Relaxed point defects in HfO2 (Pnma)

Each is one defect in a periodic cell, named by the atoms that it adds and removes. Nearby atoms may have rearranged, and its site needn't be the most stable one. Unless it was free, the lattice is the bulk crystal's, which may come from another functional.

Ru in place of one Hf atom (Hf31O64Ru, charge -3, atomic moments summing to 1 μB), loosely relaxed in r2SCAN:
96
Lattice="5.541 -6.6335 6.4679 -5.541 -6.6335 6.4679 5.541 -6.6335 -6.4679" pbc="T T T"
O 5.424 -7.477 -4.014
Hf 4.127 -9.113 -3.888
Hf 4.166 -5.784 -3.931
O 7.47 -9.124 -3.72
O 3.471 -7.46 -2.646
O 5.396 -9.197 -2.158
O 2.685 -9.171 -0.978
O 2.658 -5.784 -0.965
Hf 4.136 -10.796 -0.67
Hf 4.147 -7.462 -0.666
O 0.687 -0.97 -0.731
O 0.744 -10.696 -0.555
O 6.318 -10.811 -0.482
O 0.81 -7.491 -0.466
O 0.777 -4.164 -0.503
O 10.309 -12.476 0.512
O 4.752 -12.447 0.471
O 4.856 -9.083 0.491
O 4.794 -5.786 0.502
Hf 6.943 -9.119 0.648
Hf 1.446 -2.466 0.637
Hf 1.364 -9.245 0.71
Hf 1.364 -5.826 0.727
Hf 6.88 -12.443 0.753
Ru 1.305 -13.162 0.896
O 8.443 -10.796 1.025
O 3.124 -14.244 1.111
O 8.414 -14.114 1.072
O 2.929 -7.477 1.063
O 2.931 -4.124 1.052
O 3.07 -10.59 1.162
O 5.707 -14.079 2.162
O 5.672 -10.888 2.17
O 0.134 -7.429 2.203
O 5.659 -7.42 2.211
O 0.12 -4.228 2.23
O 0.044 -10.626 2.264
Hf 4.017 -12.422 2.447
Hf 4.116 -15.734 2.478
Hf -1.411 -9.114 2.519
Hf 4.11 -9.144 2.486
Hf -1.374 -5.796 2.534
Hf 4.166 -5.783 2.54
O 7.501 -9.131 2.703
O 7.537 -15.764 2.777
O 1.916 -12.419 2.789
O 7.554 -12.442 2.765
O 1.975 -9.085 2.791
O 2.031 -5.803 2.756
O 3.496 -14.082 3.69
O 3.496 -10.797 3.73
O -2.043 -10.75 3.735
O -2.01 -7.472 3.664
O 3.588 -7.463 3.744
O -1.988 -4.154 3.726
Hf 1.371 -14.094 3.917
Hf 6.898 -14.094 3.929
Hf 1.363 -10.755 3.906
Hf 6.897 -10.794 3.908
Hf 1.421 -7.441 3.96
Hf 1.4 -4.144 3.956
O 5.377 -15.642 4.231
O 5.39 -9.286 4.181
O 5.376 -12.481 4.259
O -0.183 -12.33 4.303
O -0.158 -9.052 4.302
O -0.098 -5.854 4.263
O 2.628 -15.758 5.411
O -2.828 -9.103 5.441
O -2.787 -5.834 5.368
O 2.642 -5.823 5.446
O 2.688 -12.449 5.461
O 2.674 -9.095 5.468
Hf 4.191 -14.097 5.713
Hf -1.349 -10.778 5.747
Hf 4.181 -10.769 5.746
Hf -1.351 -7.449 5.715
Hf 4.223 -17.452 5.786
Hf 4.141 -7.464 5.819
O 0.77 -14.063 5.938
O 0.817 -10.773 5.962
O 0.798 -7.454 5.996
O 4.731 -15.738 6.942
O 4.771 -12.448 6.942
O -0.711 -9.154 6.933
O 4.787 -9.119 7.014
Hf 1.4 -12.427 7.148
Hf 1.377 -9.121 7.198
O 2.875 -14.106 7.464
O 2.901 -10.773 7.487
O 0.138 -10.739 8.682
O 2.011 -12.416 9.175
O -1.994 -10.756 10.202
Hf 1.409 -14.068 10.336
Hf 1.413 -10.798 10.447
O -0.107 -12.361 10.697

Ru in place of one Hf atom (Hf31O64Ru, charge -1, atomic moments summing to 1 μB), loosely relaxed in r2SCAN:
96
Lattice="5.541 -6.6335 6.4679 -5.541 -6.6335 6.4679 5.541 -6.6335 -6.4679" pbc="T T T"
O 5.558 -7.576 -4.154
Hf 4.125 -9.119 -3.935
Hf 4.216 -5.804 -3.918
O 7.534 -9.112 -3.73
O 3.508 -7.471 -2.701
O 5.382 -9.204 -2.161
O 2.647 -9.176 -1.016
O 2.652 -5.804 -0.995
Hf 4.234 -10.743 -0.751
Hf 4.145 -7.464 -0.682
O 6.343 -10.775 -0.489
O 0.788 -7.471 -0.494
O 0.788 -4.136 -0.494
O 0.792 -10.834 -0.447
O 4.789 -12.438 0.434
Ru 1.744 -12.437 0.541
O 10.152 -12.437 0.529
O 4.782 -9.114 0.499
O 4.757 -5.804 0.508
Hf 6.918 -12.437 0.705
Hf 1.365 -9.169 0.697
Hf 6.927 -9.108 0.692
Hf 1.363 -5.804 0.705
Hf 1.365 -2.438 0.697
O 8.4 -14.184 1.021
O 2.99 -14.096 1.033
O 2.99 -10.779 1.033
O 8.401 -10.69 1.021
O 2.891 -7.491 1.034
O 2.891 -4.116 1.033
O 5.662 -14.081 2.199
O 5.663 -10.793 2.198
O 5.654 -7.458 2.222
O 0.128 -7.439 2.2
O 0.128 -4.168 2.201
O 0.016 -10.665 2.313
Hf 4.147 -15.754 2.535
Hf 4.078 -12.437 2.455
Hf -1.417 -9.123 2.532
Hf 4.147 -9.12 2.536
Hf -1.397 -5.804 2.511
Hf 4.16 -5.804 2.554
O 1.908 -12.437 2.732
O 7.579 -12.437 2.718
O 1.993 -9.129 2.738
O 2.017 -5.803 2.737
O 7.513 -15.765 2.753
O 7.513 -9.11 2.753
O 3.536 -14.076 3.702
O 3.535 -10.799 3.702
O -2.003 -7.452 3.694
O 3.55 -7.466 3.743
O -2.003 -4.155 3.695
O -2.033 -10.769 3.767
Hf 1.381 -14.098 3.928
Hf 6.922 -14.086 3.917
Hf 1.381 -10.777 3.927
Hf 6.922 -10.789 3.917
Hf 1.411 -7.459 3.931
Hf 1.411 -4.149 3.932
O 5.422 -12.437 4.245
O 5.415 -15.753 4.276
O -0.13 -12.437 4.285
O 5.415 -9.123 4.277
O -0.159 -9.037 4.306
O -0.119 -5.804 4.258
O -2.853 -5.805 5.298
O 2.638 -15.712 5.416
O 2.644 -12.437 5.436
O 2.638 -9.163 5.416
O 2.613 -5.803 5.423
O -2.895 -9.064 5.451
Hf 4.169 -14.1 5.741
Hf 4.17 -10.774 5.741
Hf -1.307 -7.498 5.716
Hf 4.181 -17.438 5.812
Hf -1.396 -10.778 5.786
Hf 4.18 -7.436 5.813
O 0.754 -14.087 5.969
O 0.754 -10.788 5.969
O 0.803 -7.466 5.979
O -4.75 -7.406 6.021
O 4.775 -15.752 6.941
O 4.765 -12.437 6.935
O 4.775 -9.122 6.942
O -0.759 -9.127 6.966
Hf 1.369 -12.437 7.154
Hf 1.386 -9.133 7.16
O 2.893 -14.095 7.483
O 2.893 -10.78 7.483
O 0.113 -10.783 8.689
O 1.985 -12.437 9.191
O -1.991 -10.775 10.21
Hf 1.404 -14.089 10.418
Hf 1.403 -10.786 10.418
O -0.121 -12.437 10.74

Ru in place of one Hf atom (Hf83O168Ru, charge +1, atomic moments summing to 1 μB), relaxed in r2SCAN:
252
Lattice="-11.082 6.6335 6.4679 5.541 3.3168 12.9358 11.082 9.9503 0" pbc="T T T"
O -0.56 0.828 0.546
Hf 6.936 7.462 0.681
O 8.499 9.159 1.031
O 5.672 5.797 2.204
O 5.687 9.141 2.197
O 0.058 2.633 2.277
Hf -1.379 4.148 2.539
Hf 4.163 7.479 2.531
Hf 9.752 10.78 2.538
Hf 4.192 4.17 2.57
O 2.05 4.143 2.693
O 2.017 7.472 2.738
O 7.547 7.472 2.723
O 7.576 10.786 2.751
O -1.986 5.814 3.726
O 3.565 5.818 3.728
O 3.563 9.13 3.721
O 3.558 12.448 3.728
O -1.989 2.489 3.758
O 9.087 9.123 3.762
Hf 1.373 2.507 3.894
Hf -4.118 5.803 3.912
Hf 1.41 5.811 3.927
Hf 6.959 5.813 3.923
Hf 1.413 9.128 3.924
Hf 6.952 9.128 3.928
Hf 6.955 12.435 3.941
O -0.095 7.46 4.25
O 5.441 7.471 4.249
O 10.996 10.78 4.233
O -5.67 4.185 4.267
O -0.098 4.213 4.283
O -0.104 10.792 4.251
O 5.442 10.786 4.261
O -2.875 4.148 5.446
O 2.661 4.145 5.415
O 8.201 7.448 5.438
O -2.874 7.475 5.435
O 2.669 7.468 5.439
O -2.876 10.794 5.429
O 2.667 10.78 5.433
O 2.661 14.116 5.449
O 8.192 10.796 5.459
Hf -6.848 5.779 5.702
Hf -1.35 5.805 5.76
Hf 4.175 5.805 5.774
Hf -1.361 9.125 5.766
Hf 4.182 9.123 5.765
Hf 9.702 9.116 5.785
Hf -1.364 12.434 5.76
Hf 4.161 12.437 5.777
Hf 9.701 12.447 5.786
O 0.771 2.491 5.952
O -4.733 5.797 5.961
O 0.801 5.819 5.982
O 6.321 5.799 5.958
O -4.734 9.136 5.96
O 0.787 9.127 5.964
O 6.331 9.121 5.976
O 0.788 12.444 5.965
O 6.306 12.461 5.984
O 0.804 15.79 5.967
O 4.776 4.134 6.943
Ru -9.528 7.472 6.946
O -6.288 7.463 6.888
O -0.757 14.095 6.932
O -0.756 4.154 6.963
O -0.759 7.468 6.951
O 4.781 7.464 6.954
O -6.339 10.755 6.974
O -0.759 10.782 6.953
O 4.785 10.778 6.964
O 10.316 10.778 6.96
O 4.74 14.126 6.977
Hf 1.388 4.145 7.146
Hf 12.467 10.779 7.133
Hf -4.15 7.466 7.153
Hf 1.388 7.475 7.157
Hf 6.928 7.455 7.152
Hf -4.15 10.779 7.162
Hf 1.391 10.786 7.161
Hf 6.924 10.787 7.163
Hf 1.364 14.102 7.165
Hf 6.928 14.109 7.171
O -8.201 8.967 7.418
O 2.877 15.901 7.413
O 2.892 2.484 7.472
O -2.635 5.809 7.491
O 2.91 5.796 7.496
O -2.637 9.132 7.488
O 2.907 9.125 7.49
O 8.442 9.111 7.499
O -2.645 12.436 7.484
O 2.892 12.42 7.484
O 8.434 12.455 7.503
O -5.415 5.813 8.656
O 0.129 5.812 8.67
O 5.664 5.806 8.652
O -5.419 9.108 8.656
O 0.134 9.122 8.669
O 5.666 9.109 8.683
O 11.197 9.107 8.685
O 0.142 12.439 8.66
O 5.674 12.445 8.681
O 11.205 12.433 8.665
O 0.05 15.609 8.75
Hf -6.966 7.462 8.931
Hf 4.146 4.143 8.985
Hf -1.38 7.46 8.994
Hf 4.157 7.455 8.997
Hf -1.384 10.776 8.995
Hf 4.159 10.765 9.004
Hf 9.703 10.774 9.006
Hf -1.381 14.094 9.006
Hf 4.188 14.073 9.039
Hf 9.696 14.099 9
O -9.196 7.461 9.068
O 2 4.142 9.205
O -3.528 7.465 9.196
O 2.012 7.468 9.199
O 7.549 7.463 9.197
O -3.541 10.774 9.204
O 2.017 10.774 9.208
O 7.553 10.778 9.205
O 13.081 10.767 9.188
O 2.043 14.101 9.165
O 7.543 14.104 9.216
O -7.559 9.091 10.144
O 3.522 15.785 10.143
O -1.983 5.806 10.189
O 3.546 5.798 10.183
O -1.981 9.118 10.184
O 3.563 9.108 10.198
O 9.092 9.114 10.203
O -1.994 12.425 10.187
O 3.563 12.426 10.2
O 9.101 12.439 10.19
O 14.623 12.435 10.179
Hf 6.939 5.804 10.348
Hf -4.136 5.822 10.391
Hf 1.4 5.816 10.377
Hf -4.136 9.109 10.385
Hf 1.41 9.124 10.391
Hf 6.946 9.122 10.394
Hf 1.408 12.436 10.393
Hf 6.963 12.435 10.402
Hf 12.478 12.42 10.372
Hf 1.371 15.738 10.361
O 5.431 4.141 10.706
O 5.447 7.418 10.736
O -5.669 7.46 10.705
O -0.102 7.458 10.724
O -5.656 10.755 10.732
O -0.101 10.783 10.719
O 5.442 10.773 10.724
O 10.98 10.782 10.726
O 5.422 14.121 10.738
O 10.977 14.097 10.725
O -0.105 14.027 10.752
O 2.681 7.448 11.913
O 8.204 7.443 11.925
O -2.877 7.458 11.895
O -2.877 10.77 11.898
O 2.673 10.771 11.909
O 8.209 10.792 11.903
O 2.666 14.099 11.884
O 8.214 14.093 11.908
O 2.652 17.415 11.874
O 2.77 4.144 11.968
Hf -1.35 5.798 12.229
Hf 4.184 5.802 12.223
Hf -6.914 9.11 12.202
Hf -1.361 9.112 12.223
Hf 4.179 9.124 12.239
Hf 9.7 9.13 12.248
Hf -1.347 12.437 12.218
Hf 4.181 12.44 12.245
Hf 9.734 12.449 12.236
Hf 15.27 12.44 12.221
Hf 4.17 15.761 12.202
O 0.82 5.788 12.436
O 6.343 5.766 12.434
O -4.758 9.108 12.425
O 0.795 9.113 12.433
O 6.331 9.119 12.435
O 11.848 9.11 12.441
O 0.805 12.425 12.446
O 6.327 12.443 12.434
O 11.901 12.453 12.433
O 0.77 15.752 12.42
O 6.328 15.758 12.432
O -0.745 7.454 13.414
O 4.792 7.462 13.402
O -0.753 10.773 13.405
O 4.786 10.781 13.427
O 10.337 10.791 13.424
O -0.755 14.09 13.423
O 4.783 14.109 13.421
O 10.336 14.101 13.425
O 4.767 17.41 13.406
Hf -4.158 7.458 13.616
Hf 1.397 7.459 13.621
Hf 6.905 7.463 13.635
Hf -4.155 10.769 13.6
Hf 1.394 10.773 13.626
Hf 6.938 10.784 13.63
Hf 1.394 14.097 13.614
Hf 6.935 14.099 13.623
Hf 12.5 14.094 13.652
O -2.629 9.11 13.948
O 2.891 15.758 13.934
O 2.96 5.765 13.971
O 2.909 9.111 13.962
O 8.438 9.151 13.951
O -2.63 12.428 13.95
O 2.912 12.446 13.96
O 8.453 12.442 13.958
O 8.452 15.758 13.953
O -5.418 9.109 15.118
O 0.138 9.128 15.128
O 5.689 9.118 15.127
O 0.132 12.427 15.136
O 5.679 12.445 15.135
O 5.667 15.773 15.142
O 11.221 15.759 15.147
Hf -1.382 10.78 15.431
Hf -1.381 7.462 15.453
Hf 4.17 10.781 15.468
Hf -1.384 14.094 15.457
Hf 4.163 14.103 15.46
Hf 9.709 14.106 15.467
Hf 4.151 17.416 15.452
O -3.541 10.774 15.64
O 2.004 7.453 15.671
O 2.016 10.782 15.669
O 2.008 14.1 15.668
O 7.554 14.105 15.668
O 7.552 17.407 15.661
O -1.995 9.129 16.632
O -1.999 12.426 16.639
O 3.567 12.442 16.653
O 3.557 15.765 16.651
Hf -4.141 9.112 16.816
Hf 1.425 12.435 16.848
Hf 1.405 15.749 16.863
Hf 6.95 15.755 16.86
O -0.128 10.778 17.193
O -0.127 14.058 17.202
O 5.442 17.452 17.201
O -2.91 10.775 18.27
O 2.667 17.412 18.373
Hf -1.306 12.464 18.64

Mn in place of one Hf atom (Hf31MnO64, charge +3, atomic moments summing to 2.1 μB), loosely relaxed in r2SCAN:
96
Lattice="5.541 -6.6335 6.4679 -5.541 -6.6335 6.4679 5.541 -6.6335 -6.4679" pbc="T T T"
O 5.538 -7.558 -4.149
Hf 4.118 -9.124 -3.938
O 7.557 -9.076 -3.774
Hf 4.217 -5.805 -3.845
O 3.521 -7.492 -2.662
O 5.413 -9.213 -2.181
O 2.627 -9.241 -0.994
O 2.669 -5.799 -0.993
Hf 4.259 -10.779 -0.773
Hf 4.129 -7.481 -0.644
O 6.389 -10.773 -0.512
O 0.793 -7.479 -0.502
O 0.79 -4.13 -0.502
O 0.777 -10.934 -0.379
O 4.848 -12.437 0.423
Mn 1.786 -12.439 0.485
O 10.187 -12.434 0.531
O 4.735 -9.175 0.52
O 4.755 -5.802 0.506
Hf 6.951 -12.436 0.715
Hf 1.337 -9.165 0.7
Hf 6.918 -9.115 0.69
Hf 1.355 -5.805 0.701
Hf 1.344 -2.445 0.693
O 8.443 -14.148 1.036
O 2.918 -13.895 0.968
O 2.915 -10.982 0.971
O 8.432 -10.718 1.03
O 2.862 -7.47 1.035
O 2.865 -4.135 1.034
O 5.659 -14.083 2.212
O 5.658 -10.792 2.214
O 0.113 -7.464 2.172
O 5.623 -7.472 2.227
O 0.109 -4.151 2.174
O 0.003 -10.675 2.308
Hf 4.103 -12.438 2.447
Hf -1.425 -9.116 2.527
Hf -1.426 -5.804 2.484
Hf 4.133 -5.804 2.544
Hf 4.174 -15.774 2.576
Hf 4.175 -9.102 2.581
O 1.893 -12.438 2.653
O 7.597 -12.437 2.741
O 2.02 -9.165 2.697
O 1.988 -5.804 2.747
O 7.511 -15.766 2.75
O 7.508 -9.109 2.753
O 3.554 -14.068 3.689
O 3.554 -10.809 3.694
O 3.515 -7.462 3.736
O -2.009 -7.436 3.694
O -2.008 -4.172 3.695
O -2.018 -10.749 3.798
Hf 1.401 -14.083 3.936
Hf 6.936 -14.085 3.924
Hf 1.399 -10.792 3.931
Hf 6.94 -10.791 3.926
Hf 1.388 -7.482 3.884
Hf 1.385 -4.127 3.883
O 5.457 -12.441 4.245
O 5.424 -15.809 4.318
O -0.075 -12.433 4.28
O 5.424 -9.065 4.321
O -0.13 -9.03 4.29
O -0.126 -5.807 4.257
O -2.878 -5.802 5.337
O 2.656 -15.679 5.417
O 2.612 -12.441 5.394
O 2.664 -9.187 5.423
O -2.907 -9.01 5.471
O 2.74 -5.805 5.518
Hf 4.169 -14.095 5.743
Hf 4.17 -10.777 5.745
Hf -1.277 -7.462 5.692
Hf 4.173 -17.397 5.758
Hf -1.406 -10.759 5.817
Hf 4.178 -7.477 5.757
O 0.726 -14.111 5.984
O 0.733 -10.762 5.985
O 0.852 -7.467 5.958
O -4.759 -7.31 6.087
O 4.775 -15.756 6.933
O 4.759 -12.438 6.916
O 4.781 -9.116 6.938
O -0.801 -9.067 6.986
Hf 1.355 -12.438 7.147
Hf 1.38 -9.125 7.157
O 2.88 -14.078 7.485
O 2.884 -10.798 7.485
O 0.081 -10.769 8.698
O 1.956 -12.436 9.194
O -2.027 -10.777 10.203
Hf 1.404 -14.082 10.422
Hf 1.404 -10.792 10.425
O -0.139 -12.438 10.746

Mn in place of one Hf atom (Hf31MnO64, charge +1, atomic moments summing to 3.8 μB), relaxed in r2SCAN:
96
Lattice="5.541 -6.6335 6.4679 -5.541 -6.6335 6.4679 5.541 -6.6335 -6.4679" pbc="T T T"
O 5.553 -7.548 -4.162
Hf 4.126 -9.119 -3.936
O 7.56 -9.071 -3.777
Hf 4.224 -5.805 -3.84
O 3.516 -7.487 -2.668
O 5.399 -9.21 -2.182
O 2.611 -9.239 -0.997
O 2.641 -5.803 -1.012
Hf 4.263 -10.771 -0.768
Hf 4.134 -7.473 -0.651
O 6.378 -10.771 -0.512
O 0.78 -7.482 -0.5
O 0.78 -4.125 -0.5
O 0.783 -10.953 -0.368
O 4.856 -12.437 0.44
Mn 1.816 -12.437 0.486
O 10.116 -12.436 0.525
O 4.731 -9.16 0.511
O 4.755 -5.804 0.504
Hf 6.961 -12.437 0.703
Hf 1.337 -9.172 0.695
Hf 6.919 -9.114 0.698
Hf 1.363 -5.804 0.689
Hf 1.339 -2.434 0.693
O 8.426 -14.168 1.013
O 2.935 -13.898 0.969
O 2.935 -10.976 0.97
O 8.423 -10.704 1.011
O 2.875 -7.466 1.03
O 2.876 -4.141 1.03
O 5.67 -14.114 2.216
O 5.669 -10.761 2.217
O 0.118 -7.465 2.181
O 5.644 -7.47 2.218
O 0.117 -4.143 2.181
O 0.012 -10.692 2.304
Hf 4.119 -12.437 2.476
Hf -1.416 -9.122 2.531
Hf -1.416 -5.804 2.494
Hf 4.131 -5.804 2.537
Hf 4.183 -15.776 2.573
Hf 4.183 -9.099 2.574
O 1.923 -12.438 2.688
O 7.593 -12.437 2.727
O 2.02 -9.17 2.692
O 1.987 -5.804 2.74
O 7.519 -15.766 2.761
O 7.518 -9.109 2.761
O 3.56 -14.078 3.7
O 3.56 -10.797 3.701
O 3.516 -7.463 3.727
O -2.006 -7.436 3.702
O -2.006 -4.172 3.703
O -2.025 -10.754 3.799
Hf 1.396 -14.08 3.928
Hf 6.932 -14.08 3.929
Hf 1.395 -10.796 3.927
Hf 6.933 -10.794 3.929
Hf 1.386 -7.483 3.886
Hf 1.386 -4.124 3.885
O 5.446 -12.438 4.237
O 5.415 -15.83 4.324
O -0.097 -12.437 4.296
O -0.142 -9.033 4.286
O 5.416 -9.044 4.324
O -0.126 -5.805 4.258
O -2.863 -5.803 5.343
O 2.651 -15.696 5.413
O 2.613 -12.438 5.412
O 2.653 -9.177 5.415
O -2.929 -9.004 5.47
O 2.703 -5.805 5.482
Hf -1.277 -7.47 5.699
Hf 4.171 -17.4 5.755
Hf 4.16 -14.096 5.757
Hf -1.406 -10.769 5.816
Hf 4.161 -10.778 5.757
Hf 4.172 -7.474 5.755
O 0.737 -14.111 5.982
O 0.738 -10.763 5.983
O 0.837 -7.471 5.957
O -4.758 -7.289 6.099
O 4.777 -15.763 6.933
O 4.761 -12.438 6.928
O 4.778 -9.111 6.934
O -0.809 -9.081 6.979
Hf 1.356 -12.437 7.149
Hf 1.379 -9.127 7.167
O 2.892 -14.089 7.489
O 2.893 -10.787 7.489
O 0.104 -10.77 8.686
O 1.968 -12.437 9.197
O -2.026 -10.778 10.195
Hf 1.401 -14.086 10.419
Hf 1.401 -10.789 10.42
O -0.149 -12.437 10.736

Mn in place of one Hf atom (Hf31MnO64, charge -3, atomic moments summing to 2.1 μB), loosely relaxed in r2SCAN:
96
Lattice="5.541 -6.6335 6.4679 -5.541 -6.6335 6.4679 5.541 -6.6335 -6.4679" pbc="T T T"
O 5.585 -7.593 -4.209
Hf 4.173 -5.816 -3.954
Hf 4.139 -9.128 -3.942
O 7.511 -9.143 -3.695
O 3.513 -7.476 -2.731
O 5.384 -9.18 -2.174
O 2.701 -9.127 -1.03
O 2.665 -5.809 -0.976
Hf 4.178 -10.802 -0.749
Hf 4.184 -7.472 -0.716
O 0.749 -10.679 -0.636
O 0.752 -0.904 -0.566
O 6.334 -10.791 -0.483
O 0.784 -7.439 -0.512
O 0.807 -4.121 -0.478
O 4.762 -12.435 0.471
O 4.813 -9.109 0.477
O 4.795 -5.821 0.495
Hf 6.899 -12.432 0.74
Hf 1.429 -9.114 0.655
Hf 6.925 -9.124 0.708
Hf 1.372 -5.779 0.719
Hf 1.378 -2.373 0.692
Mn 1.306 -11.788 0.838
O 8.461 -14.064 1.029
O 2.932 -7.48 1.045
O 3.062 -14.277 1.134
O 8.44 -10.771 1.054
O 3.024 -10.694 1.065
O 2.938 -4.124 1.055
O 5.677 -14.026 2.175
O 5.689 -10.809 2.165
O 5.683 -7.487 2.213
O 0.138 -7.409 2.215
O 0.133 -4.185 2.205
O -0.038 -10.745 2.368
Hf 4.112 -15.735 2.473
Hf 4.043 -12.446 2.45
Hf 4.126 -9.143 2.49
Hf -1.371 -5.812 2.53
Hf 4.169 -5.815 2.534
Hf -1.401 -9.137 2.555
O 7.516 -15.747 2.712
O 1.91 -12.417 2.684
O 1.959 -9.126 2.744
O 2.032 -5.806 2.748
O 7.552 -12.434 2.756
O 7.537 -9.121 2.755
O 3.492 -14.07 3.709
O 3.5 -10.8 3.694
O -1.981 -7.466 3.712
O 3.561 -7.478 3.736
O -2.008 -4.143 3.678
O -2.042 -10.784 3.785
Hf 1.362 -14.094 3.884
Hf 6.908 -14.084 3.907
Hf 1.371 -10.779 3.935
Hf 6.908 -10.786 3.923
Hf 1.411 -7.464 3.95
Hf 1.417 -4.158 3.951
O 5.385 -15.639 4.21
O 5.381 -9.232 4.225
O -0.151 -12.493 4.27
O 5.374 -12.411 4.254
O -0.132 -9.076 4.293
O -0.101 -5.776 4.257
O 2.666 -12.43 5.434
O 2.637 -9.115 5.416
O -2.803 -5.798 5.383
O 2.664 -5.785 5.45
O 2.672 -15.781 5.455
O -2.854 -9.088 5.465
Hf 4.181 -14.101 5.731
Hf 4.193 -10.775 5.717
Hf 4.165 -17.409 5.79
Hf -1.384 -10.78 5.785
Hf -1.397 -7.449 5.786
Hf 4.226 -7.42 5.791
O 0.8 -14.104 5.945
O 0.776 -10.808 5.947
O 0.788 -7.437 5.978
O 4.772 -12.433 6.941
O -0.686 -9.155 6.945
O 4.745 -9.132 6.949
O 4.827 -19.024 6.98
O 4.787 -15.749 6.987
Hf 1.401 -12.45 7.147
Hf 1.404 -9.126 7.127
O 2.899 -14.1 7.472
O 2.886 -10.776 7.461
O 0.129 -10.805 8.677
O 2.014 -12.454 9.18
O -1.966 -10.776 10.197
Hf 1.421 -14.084 10.435
Hf 1.407 -10.804 10.361
O -0.104 -12.468 10.705
